Relaxed structures from a DFT study of S on N's site at the threading mixed (a+c) dislocation in GaN (P63mc)

They can include metastable forms and reference structures, such as a clean host or a free molecule. Learned potentials proposed many of the starting structures, and made any amorphous part.

The defect in the dipole's cell (Ga336N335S, charge +1), relaxed in r2SCAN:
672
Lattice="19.2073 -19.3712 2.4399 18.9034 19.3712 -3.2153 0 0 10.3674" pbc="T T T"
N 16.956 11.993 -1.865
N 21.711 9.211 -1.775
N 20.177 11.98 -1.753
N 23.342 11.991 -1.792
N 15.584 14.838 -1.753
Ga 13.662 10.168 -1.575
N 18.784 14.762 -1.648
N 21.949 14.758 -1.63
Ga 28.038 7.449 -1.505
Ga 26.45 10.161 -1.371
N 20.658 17.537 -1.417
N 17.494 17.589 -1.411
Ga 16.892 10.107 -1.278
Ga 15.332 12.917 -1.304
Ga 24.91 7.423 -1.199
Ga 23.301 10.155 -1.178
Ga 24.944 12.913 -1.184
Ga 26.613 4.719 -1.121
Ga 18.546 7.344 -1.144
Ga 21.757 7.384 -1.085
Ga 20.118 10.125 -1.147
Ga 18.587 12.889 -1.12
Ga 21.786 12.902 -1.085
Ga 17.275 15.715 -0.953
Ga 20.333 4.61 -0.914
Ga 23.508 4.645 -0.936
Ga 20.409 15.673 -0.921
Ga 28.576 2.098 -0.779
Ga 25.454 1.911 -0.688
Ga 19.136 18.469 -0.688
Ga 35.38 1.047 -0.605
Ga 32.18 1.339 -0.594
Ga 19.139 1.822 -0.625
Ga 22.298 1.865 -0.631
Ga 30.311 -0.498 -0.459
N 32.566 4.793 -0.369
Ga 24.208 -0.887 -0.322
Ga 27.35 -0.811 -0.334
N 7.083 4.638 -0.284
Ga 12.853 0.537 -0.129
Ga 34.175 3.814 -0.1
N 10.356 4.573 -0.119
N 8.858 7.389 -0.075
Ga 26.153 -3.634 0.017
Ga 9.89 0.84 0.029
Ga 6.745 0.912 0.04
Ga 3.587 0.923 0.058
N 10.514 10.198 0.075
Ga 29.378 -3.565 0.231
N 12.117 7.323 0.205
Ga 16.785 -3.799 0.313
Ga 5.451 3.696 0.263
Ga 8.659 3.662 0.327
N 29.546 4.804 0.273
N 13.715 4.409 0.393
Ga 7.208 6.464 0.446
N 27.974 7.472 0.435
N 13.716 10.188 0.399
Ga 11.93 3.572 0.551
Ga 10.427 6.409 0.628
N 15.326 7.286 0.581
N 26.402 10.183 0.573
Ga 31.196 -6.297 0.657
N 12.2 -4.773 0.721
Ga 31.186 4.108 0.722
N 24.888 7.417 0.746
N 16.917 10.119 0.686
N 15.381 12.961 0.651
Ga 15.392 -6.586 0.829
N 26.589 4.69 0.821
N 18.565 7.328 0.819
Ga 12.076 9.202 0.844
N 20.115 10.133 0.809
N 23.277 10.166 0.772
N 18.576 12.918 0.84
N 24.895 12.946 0.765
N 10.64 -7.438 0.881
N 17.128 4.505 0.923
Ga 29.6 6.613 0.888
N 21.759 7.373 0.869
N 21.753 12.928 0.869
N 20.363 4.579 1.046
N 23.522 4.619 1.016
Ga 13.671 6.286 1.006
Ga 13.682 12.059 1.044
N 17.172 15.738 0.991
N 20.344 15.707 1.033
N 33.56 -1.552 1.113
Ga 28.015 9.276 1.061
N 7.551 -7.39 1.235
Ga 13.842 -4.062 1.181
N 28.648 2.015 1.172
Ga 15.27 9.173 1.178
Ga 12.272 -6.584 1.331
N 9.229 -4.668 1.264
N 32.246 1.368 1.348
N 16.014 1.634 1.349
N 19.169 1.779 1.334
N 22.334 1.831 1.327
N 25.499 1.871 1.271
Ga 26.497 6.535 1.318
Ga 24.878 9.249 1.342
N 19.07 18.502 1.263
Ga 33.478 -3.4 1.443
N 35.391 1.083 1.352
Ga 28.186 3.843 1.417
Ga 16.95 6.398 1.399
Ga 18.513 9.192 1.401
Ga 16.944 11.966 1.353
Ga 23.345 11.989 1.442
Ga 15.518 14.765 1.422
Ga 10.688 -9.239 1.499
N 6.172 -4.611 1.496
N 30.304 -0.515 1.461
Ga 20.189 6.446 1.547
Ga 23.369 6.477 1.521
Ga 21.718 9.221 1.455
Ga 20.166 11.971 1.472
N 11.207 -1.987 1.56
N 24.243 -0.926 1.633
N 27.381 -0.857 1.618
Ga 15.611 3.505 1.585
Ga 18.739 14.738 1.587
Ga 21.923 14.743 1.602
N 8.068 -1.851 1.682
N 14.766 -1.367 1.701
N 17.903 -1.059 1.719
N 21.08 -0.966 1.66
Ga 18.81 3.65 1.742
Ga 25.133 3.731 1.687
Ga 9.164 -6.505 1.778
Ga 10.833 -3.824 1.846
N 4.913 -1.833 1.763
Ga 35.248 -0.769 1.807
N 12.836 0.567 1.8
Ga 21.996 3.695 1.77
N 34.145 3.888 1.833
Ga 17.473 17.546 1.823
Ga 20.631 17.516 1.812
N 23.021 -3.711 1.938
Ga 32.106 -0.522 1.939
N 19.866 -3.75 2.015
N 26.225 -3.671 1.979
N 3.608 0.945 2.013
N 6.767 0.939 1.994
N 9.904 0.882 1.98
Ga 23.968 0.95 2.047
Ga 27.158 1.034 1.994
N 23.077 -14.723 2.124
Ga 7.777 -3.709 2.134
Ga 17.671 0.827 2.101
Ga 20.805 0.909 2.077
Ga 30.365 1.536 2.056
N 19.914 -14.709 2.197
N 24.827 -11.971 2.245
N 21.615 -6.487 2.181
N 24.805 -6.459 2.157
N 16.765 -3.883 2.249
N 29.506 -3.554 2.196
Ga 14.657 0.575 2.246
Ga 33.862 2.042 2.151
N 5.474 3.719 2.22
N 21.632 -11.977 2.268
N 23.264 -9.225 2.252
N 26.48 -9.202 2.303
N 28.043 -6.399 2.29
Ga 4.653 -3.692 2.259
N 8.69 3.698 2.289
N 16.791 -14.644 2.396
N 18.476 -11.962 2.435
N 20.089 -9.245 2.355
N 18.467 -6.538 2.367
Ga 19.552 -1.885 2.436
Ga 22.711 -1.84 2.38
Ga 25.877 -1.788 2.376
Ga 29.056 -1.654 2.364
Ga 12.884 -1.405 2.404
Ga 9.716 -1.004 2.383
N 7.228 6.483 2.405
Ga 19.634 -18.437 2.541
Ga 16.391 -2.036 2.529
Ga 3.377 -0.919 2.499
Ga 6.538 -0.93 2.453
N 11.966 3.596 2.511
N 31.058 3.754 2.534
N 16.932 -9.254 2.618
N 10.463 6.428 2.595
Ga 21.487 -15.676 2.73
N 31.327 -6.278 2.655
Ga 21.48 -4.623 2.683
Ga 24.651 -4.586 2.656
Ga 11.57 1.698 2.711
Ga 8.395 1.817 2.723
Ga 2.069 1.858 2.745
Ga 5.228 1.852 2.714
N 15.332 -11.931 2.756
Ga 23.227 -7.372 2.833
N 15.334 -6.558 2.768
Ga 27.902 -4.505 2.775
N 29.541 6.539 2.826
N 12.115 9.195 2.817
Ga 18.354 -15.648 2.851
Ga 20.067 -12.907 2.945
Ga 23.224 -12.906 2.85
Ga 21.693 -10.15 2.934
Ga 24.867 -10.129 2.9
Ga 20.081 -7.408 2.945
Ga 26.428 -7.332 2.878
Ga 18.381 -4.684 2.853
Ga 7.104 4.61 2.938
Ga 32.666 4.692 2.883
Ga 28.074 -10.122 3.017
N 13.781 -9.238 3.011
N 13.722 -3.777 2.998
N 13.734 6.296 2.984
N 27.966 9.242 3.002
N 13.72 12.064 3.019
Ga 18.549 -10.155 3.118
Ga 29.66 -7.279 3.093
Ga 10.363 4.528 3.094
Ga 8.845 7.368 3.14
Ga 16.941 -12.87 3.185
N 12.198 -11.891 3.204
Ga 16.962 -7.437 3.232
N 15.304 9.172 3.151
N 12.21 -6.527 3.27
Ga 15.313 -4.719 3.324
Ga 31.308 -4.401 3.253
N 33.166 -3.509 3.294
N 26.444 6.486 3.261
N 24.85 9.23 3.288
Ga 10.474 10.172 3.278
N 16.957 11.99 3.32
Ga 15.409 -10.136 3.448
N 10.631 -9.206 3.44
N 28.093 3.743 3.356
N 16.976 6.379 3.364
Ga 12.078 7.293 3.414
N 18.526 9.192 3.362
N 21.711 9.212 3.408
N 20.173 11.983 3.43
N 23.34 11.993 3.392
N 15.476 14.828 3.371
N 15.539 3.519 3.52
Ga 29.691 4.75 3.521
N 20.18 6.424 3.504
N 23.336 6.445 3.471
N 18.732 14.768 3.546
Ga 13.828 -12.788 3.601
N 25.069 3.676 3.633
Ga 13.753 4.413 3.629
Ga 13.671 10.158 3.615
N 21.931 14.761 3.555
Ga 13.835 -7.442 3.668
N 9.102 -6.463 3.721
N 35.169 -0.773 3.736
N 18.767 3.62 3.7
N 21.946 3.653 3.723
Ga 28.037 7.45 3.679
N 10.735 -3.739 3.781
Ga 15.292 7.285 3.792
Ga 26.449 10.162 3.812
N 20.643 17.537 3.767
N 17.466 17.57 3.777
Ga 12.261 -10.102 3.87
N 32.094 -0.54 3.855
Ga 16.894 10.106 3.901
Ga 15.34 12.932 3.864
Ga 12.349 -4.727 3.967
N 20.753 0.859 4.03
N 23.907 0.895 4.003
N 27.091 0.972 3.956
N 30.296 1.368 3.995
Ga 18.547 7.344 4.039
Ga 24.91 7.424 3.984
Ga 20.117 10.127 4.035
Ga 23.301 10.156 4.005
Ga 24.943 12.914 4
Ga 10.706 -7.415 4.126
N 7.705 -3.659 4.079
N 17.622 0.787 4.05
N 33.853 2.105 4.099
Ga 17.081 4.553 4.136
Ga 26.613 4.718 4.064
Ga 21.757 7.384 4.098
Ga 18.581 12.891 4.064
Ga 21.782 12.903 4.099
N 4.59 -3.651 4.21
Ga 33.521 -1.633 4.247
N 14.619 0.547 4.179
Ga 23.508 4.645 4.248
Ga 17.157 15.698 4.199
N 22.662 -1.891 4.334
N 25.831 -1.845 4.332
N 28.984 -1.749 4.325
N 12.828 -1.328 4.339
N 9.653 -0.951 4.342
Ga 20.334 4.61 4.27
Ga 20.379 15.674 4.256
N 19.502 -1.939 4.39
N 6.474 -0.884 4.408
Ga 28.585 2.094 4.407
N 19.65 -18.408 4.498
Ga 7.577 -7.387 4.476
Ga 9.258 -4.692 4.509
N 16.389 -2.115 4.479
N 3.314 -0.879 4.451
Ga 25.457 1.911 4.495
Ga 19.108 18.458 4.493
N 21.431 -4.664 4.634
N 24.623 -4.622 4.614
Ga 35.365 1.018 4.591
Ga 32.208 1.292 4.6
Ga 15.988 1.71 4.572
Ga 19.14 1.821 4.559
Ga 22.3 1.864 4.553
N 21.501 -15.654 4.683
Ga 6.163 -4.625 4.733
N 27.893 -4.552 4.743
Ga 30.318 -0.496 4.73
N 11.506 1.783 4.669
N 2.013 1.893 4.697
N 5.178 1.89 4.668
N 8.353 1.864 4.679
N 18.354 -15.618 4.799
N 23.23 -12.89 4.804
N 23.207 -7.389 4.788
N 26.431 -7.349 4.842
N 18.305 -4.741 4.797
Ga 11.154 -2.073 4.794
N 32.565 4.787 4.817
N 20.056 -12.892 4.893
N 21.676 -10.149 4.884
N 24.871 -10.126 4.857
N 20.036 -7.429 4.892
Ga 8.037 -1.884 4.91
Ga 14.736 -1.285 4.939
Ga 17.881 -0.997 4.942
Ga 21.053 -0.927 4.886
Ga 24.212 -0.889 4.861
Ga 27.353 -0.808 4.854
N 7.081 4.633 4.898
N 28.096 -10.124 4.981
Ga 4.885 -1.854 4.993
N 16.908 -12.85 5.125
N 18.512 -10.157 5.062
N 29.691 -7.303 5.065
Ga 12.854 0.536 5.055
Ga 34.175 3.806 5.082
N 10.356 4.57 5.064
N 8.852 7.375 5.105
N 16.893 -7.469 5.174
N 31.287 -4.391 5.238
Ga 19.851 -3.711 5.247
Ga 22.993 -3.678 5.164
Ga 26.184 -3.633 5.189
Ga 9.889 0.839 5.213
Ga 3.584 0.922 5.243
Ga 6.744 0.911 5.224
N 10.497 10.157 5.246
Ga 18.131 -17.47 5.267
N 15.196 -4.812 5.261
Ga 19.967 -14.74 5.435
Ga 23.114 -14.748 5.354
N 15.351 -10.158 5.389
Ga 21.613 -6.462 5.413
Ga 24.785 -6.436 5.383
Ga 29.44 -3.535 5.372
Ga 5.449 3.693 5.447
N 12.117 7.317 5.388
N 13.756 -12.841 5.541
Ga 21.662 -11.985 5.502
Ga 24.836 -11.98 5.471
Ga 23.268 -9.216 5.482
Ga 26.462 -9.2 5.525
Ga 28.001 -6.39 5.516
Ga 16.787 -3.799 5.496
Ga 8.658 3.66 5.51
N 29.548 4.799 5.46
Ga 16.864 -14.689 5.639
Ga 20.115 -9.235 5.593
N 13.76 -7.479 5.607
Ga 18.488 -6.509 5.608
N 13.716 4.406 5.577
Ga 7.203 6.457 5.63
N 27.976 7.47 5.619
N 13.714 10.185 5.589
Ga 18.527 -11.977 5.675
Ga 11.929 3.57 5.735
N 12.198 -10.135 5.809
Ga 31.249 -6.343 5.839
Ga 10.426 6.405 5.812
N 15.325 7.283 5.766
N 26.403 10.182 5.756
N 15.4 12.937 5.842
Ga 16.979 -9.263 5.86
N 12.2 -4.773 5.905
Ga 31.186 4.095 5.907
N 24.89 7.416 5.93
N 16.922 10.102 5.867
N 24.897 12.945 5.948
Ga 15.396 -11.966 5.998
Ga 15.392 -6.585 6.013
N 26.592 4.686 6.005
N 18.567 7.323 6.002
Ga 12.074 9.192 6.029
N 20.117 10.13 5.993
N 23.278 10.165 5.955
N 18.581 12.912 6.026
N 10.639 -7.437 6.065
Ga 33.006 -3.588 6.123
N 17.128 4.503 6.107
Ga 29.601 6.609 6.072
N 21.76 7.371 6.052
N 21.756 12.927 6.053
N 33.487 -1.67 6.188
N 20.363 4.577 6.23
N 23.523 4.618 6.199
Ga 13.671 6.282 6.19
Ga 28.016 9.275 6.245
Ga 13.669 12.062 6.237
N 17.192 15.73 6.168
N 20.358 15.71 6.211
Ga 13.838 -9.266 6.255
Ga 12.266 -11.927 6.448
N 7.55 -7.389 6.418
N 9.227 -4.667 6.448
Ga 13.842 -4.062 6.364
N 28.651 2.002 6.357
Ga 15.269 9.169 6.363
N 19.073 18.501 6.446
Ga 12.272 -6.583 6.515
N 35.366 1.031 6.543
N 32.245 1.331 6.537
N 16.013 1.634 6.533
N 19.169 1.778 6.518
N 22.334 1.831 6.51
N 25.499 1.868 6.454
Ga 26.499 6.532 6.501
Ga 24.879 9.247 6.525
Ga 16.958 11.937 6.536
Ga 28.188 3.834 6.6
Ga 16.95 6.396 6.582
Ga 18.517 9.183 6.586
Ga 21.72 9.219 6.639
Ga 23.347 11.988 6.626
Ga 10.688 -9.238 6.683
N 6.165 -4.609 6.68
N 11.206 -1.987 6.744
N 30.309 -0.555 6.656
Ga 20.191 6.444 6.731
Ga 23.37 6.476 6.704
Ga 20.171 11.966 6.657
Ga 15.649 14.686 6.665
N 21.078 -0.966 6.843
N 24.238 -0.926 6.815
N 27.374 -0.865 6.805
Ga 15.609 3.505 6.768
Ga 18.767 14.737 6.756
Ga 21.932 14.743 6.783
N 8.066 -1.851 6.866
N 4.907 -1.833 6.947
N 14.765 -1.367 6.884
N 17.902 -1.059 6.903
Ga 35.151 -0.857 6.945
Ga 18.81 3.649 6.926
Ga 25.134 3.73 6.87
Ga 9.164 -6.505 6.962
Ga 10.832 -3.824 7.03
N 12.835 0.566 6.984
Ga 21.996 3.695 6.953
N 34.145 3.872 7.013
Ga 20.635 17.517 6.994
Ga 17.476 17.55 6.996
N 23.011 -3.711 7.119
N 26.197 -3.675 7.149
Ga 32.129 -0.582 7.097
N 18.07 -17.438 7.218
N 19.862 -3.75 7.198
N 3.603 0.943 7.197
N 6.765 0.939 7.178
N 9.903 0.881 7.163
Ga 23.966 0.95 7.231
Ga 27.154 1.03 7.181
Ga 30.364 1.492 7.234
N 23.075 -14.725 7.308
N 24.798 -6.463 7.341
Ga 7.773 -3.709 7.317
N 29.425 -3.605 7.329
Ga 17.67 0.827 7.285
Ga 20.804 0.909 7.261
Ga 33.857 2.023 7.333
N 19.911 -14.712 7.383
N 24.824 -11.976 7.428
N 23.261 -9.228 7.435
N 21.612 -6.488 7.365
N 16.764 -3.884 7.432
Ga 4.643 -3.692 7.442
Ga 14.656 0.574 7.43
N 5.471 3.717 7.404
N 21.63 -11.978 7.452
N 20.088 -9.246 7.539
N 26.473 -9.213 7.485
N 28.024 -6.419 7.481
N 8.689 3.696 7.473
N 16.79 -14.646 7.58
N 18.475 -11.963 7.618
N 18.466 -6.538 7.551
Ga 19.55 -1.885 7.619
Ga 22.706 -1.84 7.564
Ga 25.864 -1.79 7.561
Ga 29.036 -1.671 7.553
Ga 12.883 -1.405 7.587
Ga 9.714 -1.004 7.567
Ga 6.534 -0.931 7.636
N 7.224 6.477 7.589
Ga 19.631 -18.439 7.728
Ga 16.39 -2.037 7.713
Ga 3.366 -0.921 7.681
N 11.965 3.595 7.694
N 31.066 3.75 7.72
N 16.931 -9.255 7.801
N 31.268 -6.381 7.793
Ga 24.628 -4.59 7.84
N 10.462 6.425 7.778
Ga 21.485 -15.678 7.915
N 15.332 -11.933 7.94
Ga 21.474 -4.624 7.866
Ga 11.57 1.698 7.895
Ga 8.394 1.816 7.907
Ga 2.061 1.853 7.927
Ga 5.224 1.85 7.898
Ga 18.35 -15.655 8.036
Ga 23.221 -12.909 8.034
Ga 23.22 -7.376 8.018
N 15.333 -6.559 7.951
Ga 18.379 -4.684 8.037
Ga 27.815 -4.523 7.957
N 29.543 6.537 8.01
N 12.109 9.191 8.002
Ga 20.064 -12.909 8.129
Ga 21.69 -10.152 8.118
Ga 24.861 -10.135 8.085
Ga 20.079 -7.409 8.129
Ga 26.41 -7.348 8.066
Ga 7.102 4.607 8.122
Ga 32.671 4.69 8.063
Ga 28.061 -10.145 8.202
N 13.781 -9.239 8.194
N 13.722 -3.777 8.182
N 13.733 6.296 8.168
N 27.967 9.241 8.185
N 13.694 12.087 8.209
Ga 18.548 -10.157 8.302
Ga 29.622 -7.354 8.288
Ga 10.362 4.527 8.277
Ga 8.841 7.362 8.326
N 15.299 9.178 8.335
Ga 16.94 -12.872 8.368
N 12.198 -11.894 8.388
Ga 16.961 -7.437 8.415
Ga 30.866 -4.575 8.387
N 26.444 6.487 8.444
N 12.21 -6.527 8.454
Ga 15.312 -4.72 8.508
S 33.012 -3.524 8.452
N 28.092 3.744 8.538
N 16.975 6.381 8.548
N 18.524 9.192 8.547
N 24.85 9.23 8.472
Ga 10.462 10.16 8.47
Ga 15.409 -10.138 8.632
N 10.632 -9.207 8.623
Ga 12.077 7.292 8.598
N 15.538 3.519 8.703
Ga 29.694 4.746 8.701
N 20.179 6.424 8.688
N 23.336 6.444 8.655
Ga 13.827 -12.792 8.785
N 25.068 3.676 8.817
Ga 13.754 4.414 8.814
Ga 13.835 -7.443 8.851
N 9.103 -6.464 8.905
N 35.178 -0.756 8.91
N 18.766 3.62 8.884
N 21.945 3.653 8.907
N 10.735 -3.739 8.965
N 32.097 -0.495 9.042
Ga 15.29 7.289 8.975
Ga 12.261 -10.104 9.054
N 27.085 0.972 9.14
Ga 12.349 -4.728 9.151
N 17.621 0.787 9.234
N 20.751 0.86 9.214
N 23.904 0.895 9.187
N 30.278 1.37 9.17
Ga 10.706 -7.416 9.31
N 7.707 -3.659 9.263
N 33.851 2.115 9.285
Ga 17.08 4.554 9.32
N 4.595 -3.651 9.392
N 14.619 0.548 9.363
N 22.657 -1.891 9.518
N 25.822 -1.846 9.515
N 28.976 -1.755 9.5
N 12.828 -1.327 9.522
N 9.654 -0.951 9.526
N 19.5 -1.939 9.574
Ga 33.55 -1.453 9.579
N 3.317 -0.879 9.634
N 6.475 -0.883 9.591
N 19.641 -18.418 9.682
Ga 7.578 -7.388 9.66
Ga 9.259 -4.692 9.692
N 16.388 -2.115 9.663
N 21.422 -4.665 9.817
N 24.599 -4.624 9.798
Ga 15.988 1.71 9.755
N 21.497 -15.658 9.867
Ga 6.166 -4.625 9.916
N 27.816 -4.554 9.923
N 11.506 1.784 9.853
N 2.015 1.894 9.88
N 5.18 1.891 9.852
N 8.353 1.865 9.863
N 18.347 -15.634 9.982
N 23.227 -12.894 9.988
N 24.866 -10.131 10.042
N 23.2 -7.392 9.972
N 26.416 -7.359 10.027
N 18.302 -4.742 9.981
Ga 11.154 -2.073 9.978
N 20.053 -12.898 10.077
N 21.673 -10.152 10.068
N 20.033 -7.431 10.076
Ga 8.038 -1.884 10.093
Ga 14.736 -1.285 10.122
Ga 17.88 -0.997 10.125
Ga 21.05 -0.926 10.071
N 18.511 -10.159 10.246
N 28.085 -10.14 10.166
Ga 4.887 -1.854 10.176
N 16.907 -12.856 10.309
N 29.657 -7.354 10.255
N 30.967 -4.54 10.279
Ga 22.981 -3.678 10.35
Ga 18.112 -17.494 10.441
N 16.892 -7.47 10.358
N 15.195 -4.812 10.444
Ga 19.847 -3.71 10.432
Ga 23.111 -14.751 10.538
Ga 19.961 -14.748 10.617
N 15.352 -10.159 10.573
Ga 21.609 -6.462 10.597
Ga 24.778 -6.437 10.567
N 13.759 -12.843 10.724
Ga 21.659 -11.989 10.686
Ga 24.834 -11.984 10.655
Ga 23.265 -9.219 10.666
Ga 26.459 -9.205 10.709
Ga 27.99 -6.394 10.689
Ga 16.862 -14.698 10.82
Ga 20.113 -9.237 10.777
N 13.76 -7.479 10.791
Ga 18.486 -6.509 10.792
Ga 18.525 -11.981 10.858
N 12.199 -10.137 10.993
Ga 16.979 -9.264 11.043
Ga 15.397 -11.968 11.181
Ga 13.839 -9.267 11.438
Ga 12.268 -11.929 11.631
N 18.081 -17.429 12.394
